Relaxed structures from a DFT study of interstitial Si in SiGe (F-43m); an ordered alloy

They can include metastable forms, forms that only their symmetry keeps from distorting, and reference structures, such as a clean host or a free molecule. Many lattices were held, and may come from another functional. Learned potentials proposed many of the starting structures, and made any amorphous part.

A supercell with the defect (108 Ge and 109 Si atoms, charge -1, net moment 1 μB), relaxed in HSE06:
217
Lattice="-0.0001 0 -16.6403 16.6402 0 0.0001 0 -16.6402 0" pbc="T T T"
Ge 16.571 -16.541 -16.558
Ge 8.326 -13.863 -16.636
Ge 13.876 -13.875 -16.633
Ge 0.002 -11.097 -16.636
Ge 5.554 -11.084 -16.637
Ge 11.093 -11.093 -16.637
Ge 2.773 -8.314 -16.636
Ge 8.311 -8.312 -16.637
Ge 13.864 -8.325 -16.637
Ge 11.085 -5.554 -16.638
Ge 5.523 -5.521 -16.63
Si 2.85 -2.796 -16.576
Ge 8.316 -2.773 -16.635
Ge 11.097 -0.002 -16.636
Si 6.939 -15.256 -15.253
Si 4.164 -12.47 -15.254
Si 1.388 -9.706 -15.251
Si 15.258 -6.934 -15.256
Si 1.406 -4.151 -15.268
Si 12.472 -4.162 -15.256
Si 9.707 -1.387 -15.25
Si 12.487 -15.264 -15.243
Si 1.43 -15.227 -15.234
Si 9.71 -12.481 -15.249
Si 15.267 -12.488 -15.241
Si 6.934 -9.701 -15.248
Si 12.482 -9.71 -15.25
Si 4.151 -6.926 -15.24
Si 9.702 -6.935 -15.249
Si 6.928 -4.15 -15.238
Si 4.18 -1.393 -15.244
Si 15.23 -1.41 -15.238
Ge 5.547 -13.868 -13.87
Ge 11.099 -13.869 -13.866
Ge 2.776 -11.091 -13.862
Ge 8.321 -11.093 -13.867
Ge 13.871 -11.099 -13.867
Ge 0 -8.32 -13.863
Ge 5.546 -8.315 -13.866
Ge 11.094 -8.321 -13.868
Ge 8.316 -5.547 -13.866
Ge 13.869 -5.546 -13.872
Ge 0.012 -2.776 -13.862
Ge 11.092 -2.776 -13.862
Ge 2.783 -0.013 -13.853
Ge 8.323 0 -13.86
Ge 0.02 -13.851 -13.837
Ge 2.763 -5.556 -13.843
Ge 5.57 -2.763 -13.829
Ge 13.85 -0.014 -13.837
Si 4.164 -15.256 -12.477
Si 9.71 -15.254 -12.478
Si 15.253 -15.25 -12.48
Si 1.389 -12.461 -12.459
Si 6.932 -12.482 -12.482
Si 12.484 -12.483 -12.479
Si 4.16 -9.704 -12.478
Si 9.707 -9.707 -12.48
Si 15.255 -9.709 -12.48
Si 1.39 -6.947 -12.466
Si 6.93 -6.93 -12.477
Si 12.482 -6.932 -12.484
Si 4.167 -4.165 -12.476
Si 9.705 -4.16 -12.478
Si 15.259 -4.16 -12.483
Si 1.386 -1.387 -12.466
Si 6.955 -1.387 -12.457
Si 12.462 -1.388 -12.46
Ge 5.555 -16.638 -11.089
Ge 16.637 -16.637 -11.092
Ge 2.778 -13.863 -11.092
Ge 8.322 -13.866 -11.094
Ge 13.87 -13.87 -11.093
Ge 0.002 -11.083 -11.082
Ge 5.548 -11.093 -11.095
Ge 11.095 -11.095 -11.095
Ge 2.773 -8.329 -11.083
Ge 8.319 -8.32 -11.095
Ge 13.866 -8.322 -11.096
Ge -0.002 -5.553 -11.093
Ge 5.544 -5.546 -11.088
Ge 11.093 -5.55 -11.096
Ge 2.778 -2.778 -11.093
Ge 8.331 -2.775 -11.08
Ge 13.865 -2.778 -11.095
Ge 11.083 -0.002 -11.081
Si 1.388 -15.251 -9.709
Si 6.937 -15.25 -9.703
Si 12.479 -15.255 -9.709
Si 4.163 -12.477 -9.705
Si 9.708 -12.48 -9.707
Si 15.255 -12.48 -9.709
Si 1.387 -9.708 -9.699
Si 6.933 -9.705 -9.707
Si 12.48 -9.708 -9.708
Si 4.158 -6.936 -9.707
Si 9.705 -6.934 -9.708
Si 15.251 -6.937 -9.708
Si 1.386 -4.164 -9.709
Si 6.934 -4.159 -9.706
Si 12.477 -4.163 -9.709
Si 4.163 -1.387 -9.708
Si 9.704 -1.386 -9.697
Si 15.251 -1.388 -9.71
Ge 2.776 -16.638 -8.323
Ge 0.003 -13.862 -8.322
Ge 5.55 -13.863 -8.318
Ge 11.096 -13.869 -8.323
Ge 2.776 -11.089 -8.319
Ge 8.32 -11.093 -8.321
Ge 13.866 -11.099 -8.324
Ge 5.545 -8.318 -8.32
Ge 11.091 -8.322 -8.322
Ge 16.637 -8.328 -8.325
Ge 2.77 -5.552 -8.322
Ge 13.861 -5.552 -8.322
Ge 8.315 -5.548 -8.322
Ge 5.55 -2.772 -8.321
Ge 11.085 -2.779 -8.325
Ge 16.638 -2.777 -8.324
Ge 8.322 0.001 -8.318
Ge 13.861 -0.004 -8.323
Si 4.163 -15.251 -6.936
Si 9.711 -15.252 -6.936
Si 15.251 -15.252 -6.944
Si 1.391 -12.474 -6.938
Si 6.935 -12.476 -6.93
Si 12.481 -12.483 -6.935
Si 4.16 -9.7 -6.933
Si 9.705 -9.707 -6.932
Si 15.251 -9.714 -6.94
Si 1.382 -6.947 -6.945
Si 6.93 -6.932 -6.932
Si 12.475 -6.937 -6.933
Si 4.162 -4.163 -6.943
Si 9.697 -4.162 -6.937
Si 15.249 -4.165 -6.94
Si 1.386 -1.388 -6.943
Si 6.939 -1.383 -6.937
Si 12.464 -1.391 -6.947
Ge 5.56 -16.635 -5.557
Ge 16.637 -16.638 -5.565
Ge 2.779 -13.855 -5.556
Ge 8.328 -13.866 -5.551
Ge 0.002 -11.092 -5.55
Ge 13.862 -8.334 -5.555
Ge 11.079 -5.55 -5.552
Ge 16.632 -5.572 -5.569
Ge 2.776 -2.778 -5.566
Ge 13.84 -2.783 -5.571
Ge 13.869 -13.87 -5.548
Ge 5.547 -11.085 -5.548
Ge 11.094 -11.098 -5.548
Ge 2.773 -8.315 -5.545
Ge 8.315 -8.319 -5.547
Ge 5.544 -5.544 -5.546
Ge 8.316 -2.773 -5.547
Ge 11.092 -0.002 -5.549
Si 12.48 -15.257 -4.161
Si 1.378 -15.237 -4.189
Si 6.944 -15.244 -4.164
Si 4.172 -12.474 -4.16
Si 9.709 -12.479 -4.157
Si 15.256 -12.479 -4.164
Si 1.388 -9.707 -4.161
Si 6.931 -9.7 -4.156
Si 12.476 -9.713 -4.159
Si 15.242 -6.951 -4.17
Si 4.153 -6.921 -4.154
Si 9.697 -6.934 -4.157
Si 1.392 -4.193 -4.211
Si 6.925 -4.155 -4.158
Si 12.465 -4.173 -4.167
Si 4.178 -1.395 -4.194
Si 9.705 -1.388 -4.161
Si 15.216 -1.378 -4.213
Ge 2.85 -16.569 -2.873
Ge 16.518 -2.89 -2.936
Ge 8.323 -16.638 -2.775
Ge 0.015 -13.857 -2.781
Ge 11.097 -13.869 -2.77
Ge 5.608 -13.813 -2.778
Ge 2.778 -11.091 -2.775
Ge 8.332 -11.079 -2.774
Ge 13.868 -11.097 -2.771
Ge 5.542 -8.311 -2.769
Ge 11.071 -8.341 -2.776
Ge 16.637 -8.324 -2.776
Ge 13.792 -5.626 -2.792
Ge 2.757 -5.537 -2.766
Ge 8.311 -5.543 -2.77
Ge 5.544 -2.759 -2.77
Ge 11.089 -2.779 -2.776
Ge 13.86 -0.016 -2.778
Si 15.175 -4.242 -1.451
Si 9.709 -15.254 -1.383
Si 4.218 -15.202 -1.432
Si 15.247 -15.242 -1.424
Si 1.396 -12.475 -1.382
Si 12.484 -12.485 -1.379
Si 6.966 -12.448 -1.381
Si 4.16 -9.702 -1.383
Si 9.699 -9.706 -1.38
Si 15.254 -9.71 -1.384
Si 12.438 -6.975 -1.381
Si 1.377 -6.936 -1.385
Si 6.916 -6.916 -1.376
Si 9.702 -4.161 -1.383
Si 4.134 -4.125 -1.387
Si 6.937 -1.378 -1.383
Si 12.474 -1.397 -1.383
Ge 0.486 -2.305 -0.695
Si 2.299 -0.518 -0.674
Ge 5.545 -16.627 -0.011
Ge 2.803 -13.861 -0.019
Ge 16.629 -5.539 -0.018
Ge 13.865 -2.8 -0.022
